Relaxed structures from a DFT study of Bi on Se's site in free-standing monolayer 1T-PtSe2

They can include metastable forms and reference structures, such as a clean host or a free molecule. Learned potentials proposed many of the starting structures, and made any amorphous part.

A slab (BiPt25Se49, charge +2, net moment 1 μB), relaxed in r2SCAN+rVV10:
75
Lattice="18.4222 0 0 -9.2111 15.9541 0 0 0 19" pbc="T T F"
Se 0.002 4.307 7.879
Se -1.849 7.47 7.946
Se 1.853 7.471 7.944
Se 9.212 13.745 7.922
Se 1.787 1.058 7.982
Se 5.497 1.068 8.009
Se 9.212 1.065 8.025
Se 12.926 1.066 8.009
Se 16.633 1.054 7.979
Se 7.358 4.219 8.037
Se 11.068 4.219 8.037
Se 3.689 4.259 7.977
Se 14.74 4.255 7.98
Se 5.53 7.434 7.985
Se 9.214 7.411 7.99
Se 12.898 7.433 7.988
Se 7.364 10.619 7.969
Se 11.063 10.62 7.971
Se -3.686 10.651 7.983
Se 0.001 10.661 7.981
Se 3.689 10.651 7.982
Se -5.531 13.843 7.982
Se -1.845 13.845 8.002
Se 1.846 13.844 8.002
Se 5.532 13.84 7.981
Pt 3.649 0.002 9.321
Pt 7.355 0.01 9.335
Pt 11.069 0.009 9.335
Pt 14.773 -0.001 9.32
Pt -1.739 3.203 9.262
Pt 1.745 3.21 9.263
Pt 5.478 3.196 9.337
Pt 12.949 3.194 9.337
Pt -3.669 6.374 9.293
Pt 0.003 6.411 9.251
Pt 3.674 6.377 9.291
Pt 7.366 6.367 9.324
Pt 11.062 6.367 9.325
Pt -5.522 9.568 9.307
Pt -1.842 9.587 9.298
Pt 1.845 9.587 9.297
Pt 5.526 9.568 9.305
Pt 9.214 9.556 9.29
Pt -3.692 12.774 9.314
Pt 0.001 12.779 9.321
Pt 3.693 12.773 9.314
Pt 7.381 12.751 9.289
Pt 11.042 12.752 9.29
Pt 9.209 15.931 9.342
Pt 9.213 3.181 9.362
Se -1.787 5.32 10.611
Se 1.795 5.325 10.611
Se -3.675 8.499 10.62
Se 0.002 8.513 10.61
Se 3.679 8.501 10.619
Se 7.374 8.502 10.63
Se 11.052 8.502 10.631
Se -5.539 11.698 10.627
Se -1.848 11.705 10.635
Se 1.849 11.705 10.635
Se 5.541 11.697 10.626
Se 9.212 11.679 10.62
Se -3.711 14.901 10.646
Se 3.712 14.899 10.646
Se 3.57 2.123 10.659
Se 7.335 2.137 10.668
Se 11.091 2.136 10.667
Se 14.855 2.12 10.659
Se 5.5 5.328 10.655
Se 9.213 5.325 10.669
Se 12.927 5.325 10.656
Se -7.372 14.868 10.661
Se 0 14.906 10.651
Se 7.372 14.865 10.661
Bi 0.011 2.05 11.121

A slab (BiPt25Se49, net moment 1 μB), relaxed in r2SCAN+rVV10:
75
Lattice="18.4222 0 0 -9.2111 15.9541 0 0 0 19" pbc="T T F"
Se 9.212 13.722 7.946
Se 5.501 1.066 8.043
Se 9.206 1.065 8.025
Se 12.906 1.063 8.019
Se 7.382 4.238 8.022
Se 11.052 4.243 8.023
Se 3.77 4.304 7.952
Se 14.667 4.296 7.96
Se -1.84 7.447 8.008
Se 5.547 7.447 7.988
Se 9.226 7.431 8
Se 12.898 7.448 8.014
Se 1.847 7.452 7.998
Se -3.69 10.643 8.016
Se -0.005 10.645 8
Se 3.689 10.637 7.994
Se 7.374 10.615 7.987
Se 11.071 10.626 8.012
Se -5.54 13.847 8.04
Se -1.854 13.837 8.017
Se 1.838 13.833 8.005
Se 5.528 13.826 8.006
Se 1.785 1.094 8.121
Se 16.611 1.065 8.071
Se 0.012 4.245 8.053
Pt 7.36 0.004 9.35
Pt 11.055 0 9.339
Pt -1.839 3.202 9.341
Pt 5.525 3.201 9.349
Pt 12.908 3.192 9.34
Pt -3.68 6.379 9.332
Pt 0.01 6.395 9.335
Pt 3.701 6.401 9.317
Pt 7.379 6.377 9.324
Pt 11.061 6.375 9.337
Pt -5.521 9.569 9.344
Pt -1.841 9.578 9.331
Pt 1.844 9.581 9.32
Pt 5.532 9.568 9.315
Pt 9.219 9.561 9.319
Pt 7.362 12.734 9.32
Pt 11.048 12.75 9.343
Pt -3.691 12.77 9.346
Pt -0.004 12.769 9.331
Pt 3.682 12.761 9.324
Pt 5.532 15.942 9.348
Pt 3.664 0.009 9.385
Pt 1.855 3.239 9.39
Pt 9.216 3.186 9.355
Pt 9.187 15.907 9.404
Se 3.685 8.522 10.649
Se 7.372 8.505 10.641
Se 1.84 11.703 10.648
Se 9.202 11.679 10.647
Se 3.69 2.147 10.701
Se 7.368 2.127 10.683
Se 11.068 2.121 10.675
Se 14.756 2.119 10.674
Se -1.827 5.325 10.665
Se 5.531 5.336 10.653
Se 9.217 5.32 10.667
Se 12.907 5.317 10.667
Se 1.869 5.371 10.667
Se -3.671 8.505 10.667
Se 0.006 8.526 10.652
Se 11.056 8.502 10.66
Se -5.522 11.694 10.677
Se -1.842 11.702 10.657
Se 5.515 11.687 10.652
Se 7.344 14.829 10.674
Se -7.376 14.854 10.7
Se -3.685 14.89 10.679
Se 0 14.892 10.661
Se 3.68 14.88 10.659
Bi 0.034 2.093 11.054

A slab (BiPt25Se49, charge +1, net moment 2 μB), relaxed in r2SCAN+rVV10:
75
Lattice="18.4222 0 0 -9.2111 15.9541 0 0 0 19" pbc="T T F"
Se 3.747 4.29 7.932
Se 14.677 4.291 7.933
Se 9.212 13.76 7.936
Se 1.823 1.075 8.005
Se 5.52 1.062 7.983
Se 9.212 1.064 7.987
Se 12.904 1.063 7.982
Se 16.602 1.077 8.005
Se 0 4.232 8.004
Se 7.375 4.25 7.983
Se 11.048 4.25 7.983
Se -1.837 7.441 7.981
Se 1.838 7.441 7.98
Se 9.212 7.446 7.975
Se 5.527 7.454 7.982
Se 12.898 7.454 7.984
Se -3.684 10.638 7.987
Se 0.001 10.637 7.984
Se 3.685 10.638 7.986
Se 7.364 10.635 7.983
Se 11.061 10.635 7.985
Se -5.529 13.836 7.984
Se -1.842 13.828 7.985
Se 1.844 13.828 7.985
Se 5.53 13.835 7.983
Pt 0.001 0.004 9.327
Pt 3.681 0.004 9.314
Pt 7.367 0.001 9.309
Pt 11.057 0.001 9.308
Pt 14.743 0.004 9.312
Pt -1.84 3.192 9.324
Pt 1.842 3.191 9.324
Pt 5.522 3.197 9.3
Pt 9.212 3.189 9.313
Pt 12.902 3.197 9.301
Pt 0.001 6.379 9.31
Pt 3.688 6.375 9.299
Pt 7.37 6.383 9.3
Pt 11.054 6.383 9.301
Pt 14.736 6.375 9.301
Pt -5.524 9.575 9.314
Pt -1.841 9.572 9.308
Pt 1.843 9.571 9.307
Pt 5.526 9.574 9.313
Pt 9.212 9.573 9.302
Pt -3.685 12.766 9.31
Pt 0.001 12.765 9.309
Pt 3.687 12.766 9.308
Pt 7.377 12.767 9.301
Pt 11.047 12.767 9.303
Se 3.681 2.126 10.647
Se 7.362 2.13 10.634
Se 11.062 2.13 10.634
Se 14.742 2.125 10.647
Se -1.835 5.319 10.646
Se 1.838 5.319 10.645
Se 5.529 5.32 10.63
Se 9.212 5.324 10.63
Se 12.895 5.32 10.631
Se -3.681 8.502 10.635
Se 0.001 8.508 10.631
Se 3.683 8.502 10.633
Se 7.374 8.507 10.631
Se 11.05 8.507 10.631
Se -5.531 11.707 10.636
Se -1.844 11.699 10.632
Se 1.846 11.699 10.631
Se 5.533 11.706 10.634
Se 9.212 11.699 10.632
Se -7.366 14.896 10.649
Se -3.685 14.893 10.634
Se 0.001 14.895 10.631
Se 3.688 14.893 10.632
Se 7.367 14.896 10.648
Bi 0.001 2.131 11.068

A slab (BiPt25Se49, charge +1), relaxed in r2SCAN+rVV10:
75
Lattice="18.4222 0 0 -9.2111 15.9541 0 0 0 19" pbc="T T F"
Se 0.032 4.276 7.949
Se 3.742 4.292 7.938
Se 5.559 7.438 7.941
Se 1.853 7.47 7.942
Se 7.387 10.608 7.939
Se 9.207 13.748 7.93
Se 16.596 1.031 7.968
Se 5.479 1.068 8.03
Se 9.196 1.064 8.008
Se 12.9 1.062 7.98
Se 7.377 4.223 8.007
Se 11.068 4.232 8.015
Se 14.725 4.262 7.967
Se 9.244 7.42 7.976
Se 12.915 7.44 8.006
Se -1.842 7.452 7.967
Se 3.684 10.64 7.951
Se 11.081 10.637 7.996
Se -3.693 10.653 8
Se -0.013 10.654 7.972
Se -1.867 13.845 8.002
Se 1.825 13.836 7.977
Se 5.515 13.813 7.95
Se -5.553 13.864 8.026
Se 1.755 1.109 8.089
Pt -1.78 3.169 9.236
Pt 7.346 0.01 9.334
Pt 11.052 0 9.311
Pt 5.504 3.208 9.332
Pt 9.218 3.182 9.342
Pt 12.935 3.183 9.317
Pt -3.659 6.359 9.308
Pt 0.023 6.404 9.274
Pt 3.705 6.411 9.269
Pt 7.386 6.371 9.292
Pt 11.074 6.367 9.326
Pt -5.517 9.569 9.331
Pt -1.843 9.58 9.303
Pt 1.843 9.588 9.281
Pt 5.536 9.565 9.263
Pt 9.226 9.557 9.287
Pt 7.355 12.725 9.27
Pt -3.704 12.779 9.33
Pt -0.013 12.774 9.308
Pt 3.676 12.759 9.285
Pt 11.031 12.764 9.325
Pt 5.531 15.927 9.288
Pt 3.637 0.024 9.372
Pt 1.819 3.268 9.353
Pt 9.144 15.92 9.369
Se 11.085 2.123 10.648
Se 14.823 2.095 10.624
Se -1.772 5.28 10.615
Se 9.221 5.321 10.65
Se 1.87 5.396 10.624
Se 5.527 5.351 10.624
Se -3.665 8.489 10.639
Se 0.009 8.519 10.611
Se 3.692 8.526 10.597
Se 7.374 8.504 10.598
Se 11.056 8.498 10.643
Se -1.851 11.703 10.635
Se 1.838 11.704 10.617
Se 5.516 11.681 10.6
Se 9.187 11.675 10.617
Se 7.322 14.814 10.633
Se -0.005 14.899 10.638
Se 3.687 14.88 10.619
Se 7.356 2.138 10.663
Se 3.65 2.16 10.692
Se 12.929 5.304 10.654
Se -5.539 11.699 10.656
Se -7.405 14.88 10.692
Se -3.708 14.903 10.663
Bi 0.082 2.068 11.07

A slab (BiPt25Se49, charge +1), relaxed in HSE06:
75
Lattice="18.4601 0 0 -9.23 15.9869 0 0 0 19" pbc="T T F"
Se 0.025 4.297 7.936
Se 1.856 7.494 7.946
Se 7.396 10.629 7.948
Se 9.222 13.776 7.938
Se 16.636 1.039 7.981
Se 9.212 1.069 8.031
Se 12.929 1.069 8.003
Se 7.38 4.23 8.032
Se 11.092 4.238 8.036
Se 3.734 4.298 7.959
Se 14.764 4.267 7.986
Se 9.256 7.43 7.987
Se -1.854 7.477 7.97
Se 5.566 7.454 7.953
Se 12.935 7.452 8.012
Se -3.705 10.68 8.008
Se -0.016 10.685 7.983
Se 3.689 10.669 7.963
Se 11.096 10.659 8.002
Se 5.525 13.847 7.966
Se -5.566 13.893 8.039
Se -1.873 13.88 8.019
Se 1.828 13.873 7.995
Se 1.756 1.106 8.094
Se 5.487 1.075 8.051
Pt -1.782 3.19 9.216
Pt 0.018 6.424 9.249
Pt 7.358 0.014 9.334
Pt 11.076 0.006 9.311
Pt 5.506 3.217 9.334
Pt 9.232 3.191 9.341
Pt 12.963 3.194 9.317
Pt 1.811 3.277 9.322
Pt -3.671 6.38 9.294
Pt 3.706 6.429 9.257
Pt 7.394 6.387 9.287
Pt 11.092 6.382 9.316
Pt -5.533 9.589 9.313
Pt -1.851 9.605 9.289
Pt 1.843 9.614 9.268
Pt 5.542 9.587 9.253
Pt 9.239 9.575 9.272
Pt 7.367 12.749 9.259
Pt -3.714 12.807 9.322
Pt -0.015 12.806 9.301
Pt 3.682 12.791 9.278
Pt 11.053 12.784 9.313
Pt 5.549 15.965 9.284
Pt 3.639 0.023 9.362
Pt 9.169 15.939 9.355
Se 7.364 2.148 10.641
Se 11.108 2.135 10.624
Se 14.875 2.105 10.597
Se -1.773 5.297 10.572
Se 9.235 5.338 10.624
Se 12.955 5.324 10.625
Se 1.86 5.407 10.578
Se 5.528 5.368 10.597
Se -3.677 8.51 10.599
Se 0.005 8.538 10.572
Se 3.692 8.547 10.564
Se 7.384 8.524 10.565
Se 11.075 8.517 10.606
Se -5.552 11.718 10.621
Se -1.856 11.729 10.603
Se 1.839 11.731 10.586
Se 5.523 11.704 10.57
Se 9.204 11.695 10.579
Se 7.34 14.84 10.6
Se -3.722 14.935 10.635
Se -0.007 14.933 10.614
Se 3.699 14.915 10.593
Se 3.628 2.162 10.665
Se -7.421 14.903 10.661
Bi 0.11 2.032 11.064

A slab (BiPt25Se49, charge +1, net moment 2 μB), relaxed in HSE06:
75
Lattice="18.4601 0 0 -9.23 15.9869 0 0 0 19" pbc="T T F"
Se 1.829 1.075 8.02
Se 5.532 1.065 8.006
Se 9.231 1.065 8.008
Se 12.93 1.064 8.002
Se 16.636 1.074 8.016
Se 0.004 4.239 8.018
Se 3.762 4.301 7.954
Se 7.391 4.258 8.005
Se 11.071 4.258 8.004
Se 14.704 4.301 7.951
Se -1.841 7.454 8.003
Se 1.845 7.454 8.004
Se 5.54 7.466 8.005
Se 9.232 7.46 7.994
Se 12.924 7.467 8.004
Se -3.691 10.657 8.009
Se 0.002 10.655 8.006
Se 3.694 10.656 8.008
Se 7.38 10.654 8.005
Se 11.084 10.654 8.006
Se 9.232 13.777 7.954
Se -5.54 13.861 8.006
Se -1.846 13.855 8.007
Se 1.849 13.854 8.005
Se 5.543 13.859 8.003
Pt 3.688 0.003 9.312
Pt 7.383 0 9.309
Pt 11.08 0 9.307
Pt 14.775 0.002 9.307
Pt -1.847 3.197 9.31
Pt 1.852 3.199 9.314
Pt 5.538 3.204 9.302
Pt 9.232 3.195 9.314
Pt 12.926 3.203 9.299
Pt 0.002 6.387 9.308
Pt 3.699 6.389 9.302
Pt 7.388 6.395 9.3
Pt 11.076 6.395 9.299
Pt 14.765 6.389 9.3
Pt -5.534 9.592 9.315
Pt -1.843 9.588 9.308
Pt 1.847 9.589 9.308
Pt 5.538 9.592 9.314
Pt 9.232 9.589 9.3
Pt -3.692 12.791 9.309
Pt 0.002 12.788 9.307
Pt 3.695 12.79 9.307
Pt 7.393 12.786 9.301
Pt 11.071 12.787 9.303
Pt -9.228 15.981 9.314
Se 3.685 2.129 10.622
Se 7.379 2.132 10.613
Se 11.085 2.132 10.612
Se 14.778 2.128 10.618
Se -1.838 5.321 10.618
Se 1.841 5.322 10.62
Se 5.544 5.331 10.61
Se 9.232 5.334 10.609
Se 12.921 5.33 10.607
Se -3.688 8.518 10.613
Se 0.002 8.521 10.609
Se 3.691 8.518 10.613
Se 7.391 8.522 10.609
Se 11.073 8.522 10.609
Se -5.541 11.728 10.614
Se -1.846 11.721 10.609
Se 1.85 11.722 10.608
Se 5.544 11.728 10.613
Se 9.231 11.718 10.61
Se -7.385 14.929 10.622
Se -3.694 14.922 10.611
Se 0.002 14.922 10.608
Se 3.698 14.923 10.608
Se 7.386 14.929 10.62
Bi 0 2.131 11.049

A slab (BiPt25Se49, charge +1), relaxed in HSE06:
75
Lattice="18.4601 0 0 -9.23 15.9869 0 0 0 19" pbc="T T F"
Se 1.818 1.066 8.034
Se 5.528 1.064 8.014
Se 9.232 1.066 8.017
Se 12.938 1.066 8.018
Se 16.65 1.077 8.046
Se -0.006 4.251 8.02
Se 3.743 4.294 7.96
Se 7.385 4.253 8.014
Se 11.072 4.255 8.01
Se 14.702 4.303 7.956
Se -1.845 7.464 7.999
Se 1.843 7.461 8.004
Se 5.535 7.466 8.008
Se 9.225 7.454 7.993
Se 12.917 7.468 7.998
Se 11.08 10.647 7.995
Se -3.691 10.661 8.006
Se 0.002 10.662 8.009
Se 3.693 10.662 8.012
Se 7.377 10.652 8.001
Se 9.231 13.761 7.951
Se -5.538 13.859 8.004
Se -1.845 13.858 8.011
Se 1.851 13.86 8.014
Se 5.545 13.866 8.014
Pt 7.382 0.002 9.315
Pt 11.082 0.003 9.317
Pt 14.782 0.005 9.327
Pt -1.848 3.218 9.322
Pt 1.837 3.202 9.32
Pt 5.529 3.201 9.311
Pt 9.23 3.195 9.322
Pt 12.929 3.206 9.311
Pt -0.003 6.398 9.307
Pt 3.693 6.392 9.304
Pt 7.382 6.393 9.304
Pt 11.072 6.394 9.299
Pt 14.759 6.399 9.296
Pt -5.537 9.593 9.308
Pt -1.845 9.595 9.308
Pt 1.847 9.594 9.31
Pt 5.536 9.593 9.315
Pt 9.229 9.585 9.295
Pt -3.692 12.792 9.31
Pt 0.002 12.793 9.314
Pt 3.697 12.794 9.315
Pt 7.394 12.782 9.304
Pt 11.072 12.776 9.296
Pt -5.545 15.985 9.317
Pt 9.239 15.958 9.329
Se 3.676 2.125 10.628
Se 7.376 2.133 10.621
Se 11.086 2.136 10.622
Se 14.782 2.135 10.635
Se -1.847 5.342 10.619
Se 1.835 5.331 10.62
Se 5.535 5.331 10.611
Se 9.229 5.335 10.613
Se 12.919 5.338 10.609
Se -3.692 8.524 10.609
Se 0 8.529 10.611
Se 3.69 8.523 10.615
Se 7.389 8.523 10.609
Se 11.07 8.523 10.604
Se -5.543 11.726 10.61
Se -1.847 11.725 10.612
Se 1.85 11.726 10.614
Se 5.547 11.729 10.617
Se 9.233 11.71 10.609
Se -7.379 14.908 10.627
Se -3.694 14.921 10.615
Se 0.002 14.926 10.615
Se 3.699 14.925 10.62
Se 7.389 14.917 10.635
Bi -0.002 2.135 11.049

A slab (BiPt25Se49, net moment 1 μB), relaxed in HSE06:
75
Lattice="18.4601 0 0 -9.23 15.9869 0 0 0 19" pbc="T T F"
Se 3.768 4.312 7.986
Se 14.687 4.312 7.984
Se 9.226 7.441 8.03
Se -1.854 7.476 8.017
Se 1.851 7.476 8.019
Se 5.549 7.463 8.029
Se 12.905 7.463 8.025
Se 7.375 10.639 8.026
Se 11.079 10.638 8.022
Se -3.701 10.668 8.028
Se -0.001 10.677 8.023
Se 3.697 10.669 8.032
Se 9.228 13.739 7.965
Se -5.547 13.867 8.049
Se -1.851 13.872 8.04
Se 1.849 13.872 8.042
Se 1.795 1.081 8.12
Se 5.516 1.072 8.065
Se 9.229 1.073 8.063
Se 12.942 1.072 8.067
Se 16.663 1.082 8.124
Se 7.386 4.248 8.062
Se 11.069 4.247 8.062
Se -0.002 4.27 8.053
Se 5.544 13.868 8.053
Pt -3.701 6.412 9.322
Pt -0.003 6.419 9.321
Pt 3.696 6.41 9.325
Pt 7.382 6.39 9.344
Pt 11.073 6.39 9.341
Pt -1.848 9.607 9.324
Pt 1.845 9.606 9.326
Pt 5.535 9.589 9.336
Pt 9.228 9.578 9.323
Pt 12.92 9.589 9.331
Pt -3.696 12.796 9.339
Pt -0.001 12.802 9.336
Pt 3.693 12.796 9.343
Pt 7.38 12.763 9.336
Pt 11.078 12.761 9.333
Pt 3.672 -0.001 9.372
Pt 7.375 0.007 9.356
Pt 11.082 0.007 9.357
Pt 14.786 0.001 9.376
Pt -1.846 3.239 9.354
Pt 1.841 3.236 9.351
Pt 5.522 3.207 9.358
Pt 9.228 3.194 9.374
Pt 12.933 3.208 9.359
Pt 9.23 15.921 9.404
Se 5.526 5.343 10.649
Se 12.929 5.346 10.647
Se -1.848 5.368 10.633
Se 1.84 5.364 10.634
Se -3.684 8.536 10.635
Se -0.003 8.547 10.625
Se 3.679 8.534 10.639
Se 7.382 8.523 10.636
Se 11.075 8.523 10.634
Se -5.528 11.712 10.646
Se -1.846 11.73 10.634
Se 1.842 11.73 10.636
Se 5.525 11.713 10.65
Se 9.229 11.7 10.625
Se -0.002 14.926 10.649
Se 3.661 2.139 10.671
Se 7.368 2.132 10.672
Se 11.087 2.133 10.673
Se 14.794 2.142 10.673
Se 9.228 5.335 10.661
Se -7.375 14.86 10.667
Se -3.697 14.918 10.654
Se 3.693 14.919 10.657
Se 7.374 14.863 10.67
Bi -0.006 2.071 11.035

A slab (BiPt25Se49, charge -1), relaxed in r2SCAN+rVV10:
75
Lattice="18.4222 0 0 -9.2111 15.9541 0 0 0 19" pbc="T T F"
Se 9.209 1.071 8.039
Se 3.794 4.32 7.964
Se 7.383 4.257 8.035
Se 11.035 4.257 8.035
Se 14.624 4.32 7.964
Se 9.209 7.447 8.028
Se 5.534 7.46 8.036
Se 12.884 7.46 8.035
Se -3.692 10.635 8.039
Se -0.002 10.635 8.029
Se 3.687 10.635 8.039
Se 7.36 10.623 8.035
Se 11.058 10.623 8.035
Se 9.209 13.699 7.964
Se -1.847 13.83 8.029
Se 1.842 13.83 8.029
Se 1.804 1.086 8.148
Se 5.516 1.068 8.053
Se 12.901 1.068 8.053
Se 16.614 1.086 8.148
Se -0.002 4.214 8.148
Se -1.843 7.438 8.053
Se 1.838 7.439 8.054
Se -5.535 13.834 8.053
Se 5.531 13.834 8.053
Pt 3.682 0.001 9.396
Pt 7.367 0 9.362
Pt 11.05 0 9.362
Pt 14.735 0.001 9.395
Pt 1.886 3.219 9.423
Pt 5.543 3.198 9.366
Pt 9.209 3.194 9.367
Pt 12.874 3.197 9.366
Pt 16.531 3.219 9.423
Pt -0.002 6.383 9.396
Pt 3.696 6.397 9.366
Pt 7.371 6.385 9.356
Pt 11.047 6.385 9.355
Pt 14.722 6.397 9.366
Pt -1.844 9.575 9.362
Pt 1.839 9.575 9.362
Pt 5.526 9.573 9.367
Pt 9.209 9.569 9.356
Pt 12.892 9.573 9.367
Pt 7.362 12.746 9.366
Pt 11.056 12.746 9.366
Pt -3.685 12.765 9.362
Pt -0.002 12.765 9.352
Pt 3.681 12.765 9.362
Pt 9.209 15.902 9.423
Se 3.724 2.14 10.708
Se 7.375 2.116 10.703
Se 11.043 2.116 10.703
Se 14.693 2.14 10.708
Se 5.534 5.325 10.681
Se 9.209 5.32 10.686
Se 12.884 5.325 10.681
Se -1.875 5.351 10.708
Se 1.871 5.35 10.708
Se -3.68 8.524 10.702
Se -0.002 8.529 10.693
Se 3.676 8.524 10.703
Se 7.367 8.51 10.686
Se 11.05 8.51 10.686
Se -5.514 11.7 10.702
Se -1.84 11.704 10.68
Se 1.835 11.704 10.681
Se 5.51 11.7 10.703
Se 9.209 11.69 10.681
Se -7.36 14.85 10.708
Se 7.355 14.85 10.708
Se -3.671 14.883 10.693
Se -0.002 14.886 10.68
Se 3.666 14.883 10.693
Bi -0.002 2.129 11.036

A slab (BiPt25Se49, charge -1), relaxed in HSE06:
75
Lattice="18.4601 0 0 -9.23 15.9869 0 0 0 19" pbc="T T F"
Se 3.811 4.332 7.988
Se 14.65 4.332 7.988
Se 9.23 13.72 7.989
Se 5.532 1.069 8.078
Se 9.23 1.072 8.065
Se 12.928 1.069 8.078
Se 7.402 4.266 8.062
Se 11.058 4.266 8.062
Se -1.846 7.453 8.078
Se 1.846 7.453 8.078
Se 5.549 7.475 8.063
Se 9.23 7.461 8.056
Se 12.911 7.475 8.063
Se 7.377 10.641 8.063
Se 11.083 10.642 8.063
Se -3.698 10.655 8.065
Se 0 10.655 8.053
Se 3.697 10.655 8.065
Se -5.544 13.859 8.078
Se -1.849 13.857 8.054
Se 1.848 13.857 8.054
Se 5.544 13.859 8.078
Se 1.811 1.086 8.172
Se 16.649 1.086 8.171
Se 0 4.222 8.171
Pt 3.692 0 9.397
Pt 7.385 -0.001 9.365
Pt 11.075 -0.001 9.365
Pt 14.767 0 9.397
Pt 1.898 3.227 9.418
Pt 5.559 3.204 9.369
Pt 9.23 3.198 9.373
Pt 12.9 3.204 9.369
Pt 16.563 3.227 9.417
Pt 0 6.395 9.397
Pt 3.708 6.41 9.369
Pt 7.389 6.398 9.362
Pt 11.071 6.398 9.362
Pt 14.752 6.41 9.369
Pt -5.539 9.592 9.373
Pt -1.845 9.594 9.365
Pt 1.845 9.594 9.365
Pt 5.539 9.592 9.373
Pt 9.23 9.587 9.362
Pt -3.69 12.789 9.365
Pt 0 12.789 9.355
Pt 3.69 12.789 9.365
Pt 7.379 12.768 9.369
Pt 11.081 12.768 9.369
Pt 9.23 15.928 9.419
Se 3.736 2.142 10.688
Se 7.394 2.118 10.686
Se 11.066 2.118 10.686
Se 14.724 2.142 10.687
Se 5.548 5.335 10.663
Se 9.23 5.33 10.67
Se 12.912 5.334 10.663
Se -1.877 5.361 10.687
Se 1.877 5.361 10.688
Se -3.685 8.542 10.686
Se 0 8.544 10.673
Se 3.685 8.542 10.686
Se 7.384 8.526 10.671
Se 11.076 8.526 10.671
Se -5.521 11.723 10.686
Se -1.84 11.727 10.662
Se 1.84 11.727 10.662
Se 5.521 11.723 10.686
Se 9.23 11.713 10.663
Se -7.371 14.879 10.688
Se -3.676 14.912 10.674
Se 0 14.915 10.662
Se 3.676 14.912 10.674
Se 7.371 14.878 10.688
Bi 0 2.132 11.012

A slab (BiPt25Se49, charge -2, net moment 1 μB), relaxed in r2SCAN+rVV10:
75
Lattice="18.4222 0 0 -9.2111 15.9541 0 0 0 19" pbc="T T F"
Se 9.212 1.045 8.033
Se 3.79 4.323 7.966
Se 7.381 4.254 8.032
Se 11.038 4.258 8.035
Se 14.628 4.322 7.965
Se 9.21 7.442 8.05
Se 5.536 7.465 8.049
Se 12.882 7.463 8.046
Se -3.688 10.631 8.041
Se -0.002 10.634 8.033
Se 3.687 10.63 8.047
Se 9.209 13.698 7.977
Se -1.827 13.839 8.027
Se 1.815 13.843 8.019
Se 1.803 1.083 8.149
Se 5.519 1.064 8.051
Se 12.902 1.065 8.055
Se -0.001 4.215 8.148
Se -1.841 7.436 8.058
Se 1.841 7.437 8.061
Se 7.358 10.624 8.06
Se 11.063 10.624 8.056
Se -5.534 13.835 8.053
Se 5.532 13.832 8.062
Se 16.617 1.083 8.15
Pt 3.683 -0.001 9.397
Pt 7.369 0 9.363
Pt 14.737 -0.001 9.4
Pt 1.887 3.217 9.423
Pt 5.544 3.198 9.364
Pt 9.208 3.207 9.369
Pt 12.875 3.198 9.365
Pt 16.533 3.218 9.423
Pt -0.002 6.382 9.4
Pt 3.699 6.396 9.374
Pt 7.376 6.374 9.369
Pt 11.047 6.379 9.368
Pt 14.722 6.397 9.371
Pt -5.524 9.579 9.382
Pt -1.843 9.574 9.367
Pt 1.841 9.574 9.37
Pt 5.521 9.58 9.385
Pt 9.212 9.568 9.372
Pt -7.357 12.747 9.379
Pt 7.356 12.747 9.381
Pt -3.695 12.758 9.367
Pt 0.001 12.763 9.357
Pt 3.689 12.761 9.371
Pt 9.21 15.9 9.429
Pt 1.843 15.951 9.365
Se 3.725 2.139 10.709
Se 7.375 2.118 10.697
Se 11.045 2.118 10.699
Se 14.695 2.143 10.71
Se -1.875 5.347 10.712
Se 1.87 5.347 10.712
Se 5.535 5.321 10.688
Se 9.216 5.343 10.718
Se 12.888 5.32 10.687
Se -3.675 8.521 10.712
Se -0.003 8.526 10.7
Se 3.675 8.52 10.715
Se 7.372 8.514 10.703
Se 11.05 8.511 10.706
Se -5.534 11.688 10.735
Se -1.839 11.703 10.682
Se 1.837 11.703 10.683
Se 5.54 11.685 10.742
Se 9.209 11.685 10.698
Se -7.358 14.854 10.718
Se -3.671 14.883 10.691
Se -0.001 14.887 10.679
Se 3.668 14.886 10.698
Se 7.357 14.853 10.719
Bi -0.002 2.128 11.035

A slab (BiPt25Se49, charge +1, net moment 2 μB), relaxed in rev-vdW-DF2:
75
Lattice="18.5935 0 0 -9.2967 16.1024 0 0 0 19" pbc="T T F"
Se 3.783 4.33 7.928
Se 14.81 4.331 7.929
Se 9.297 13.883 7.931
Se 1.837 1.086 8.009
Se 5.57 1.071 7.982
Se 9.296 1.073 7.985
Se 13.023 1.072 7.981
Se 16.757 1.087 8.009
Se 0 4.268 8.007
Se 7.445 4.29 7.98
Se 11.148 4.29 7.98
Se -1.855 7.509 7.98
Se 1.855 7.509 7.979
Se 5.579 7.523 7.979
Se 9.297 7.515 7.972
Se 13.015 7.524 7.98
Se -3.719 10.736 7.986
Se 0 10.735 7.982
Se 3.719 10.736 7.985
Se 7.431 10.73 7.98
Se 11.163 10.731 7.982
Se -5.581 13.963 7.983
Se -1.86 13.956 7.984
Se 1.86 13.956 7.983
Se 5.581 13.963 7.981
Pt 0 -0.001 9.329
Pt 3.713 0.003 9.316
Pt 7.435 0.001 9.309
Pt 11.159 0.001 9.308
Pt 14.88 0.003 9.314
Pt -1.862 3.223 9.327
Pt 1.862 3.222 9.326
Pt 5.573 3.226 9.299
Pt 9.297 3.218 9.314
Pt 13.02 3.226 9.3
Pt 0 6.436 9.312
Pt 3.722 6.434 9.298
Pt 7.438 6.441 9.299
Pt 11.155 6.441 9.3
Pt 14.872 6.434 9.3
Pt -5.577 9.663 9.314
Pt -1.859 9.659 9.308
Pt 1.859 9.659 9.307
Pt 5.577 9.662 9.313
Pt 9.297 9.661 9.301
Pt -3.721 12.884 9.309
Pt 0 12.882 9.309
Pt 3.721 12.884 9.308
Pt 7.445 12.883 9.3
Pt 11.149 12.883 9.302
Se 3.719 2.145 10.649
Se 7.43 2.149 10.636
Se 11.164 2.148 10.636
Se 14.874 2.144 10.649
Se -1.856 5.371 10.648
Se 1.857 5.37 10.647
Se 5.58 5.368 10.63
Se 9.297 5.372 10.631
Se 13.014 5.368 10.631
Se -3.716 8.581 10.636
Se 0 8.587 10.633
Se 3.716 8.581 10.634
Se 7.441 8.585 10.632
Se 11.152 8.585 10.633
Se -5.583 11.814 10.637
Se -1.861 11.807 10.633
Se 1.862 11.807 10.632
Se 5.583 11.814 10.636
Se 9.296 11.806 10.632
Se -3.72 15.03 10.636
Se 0 15.032 10.632
Se 3.72 15.03 10.634
Se 7.434 15.03 10.65
Se -7.434 15.03 10.651
Bi 0 2.15 11.072
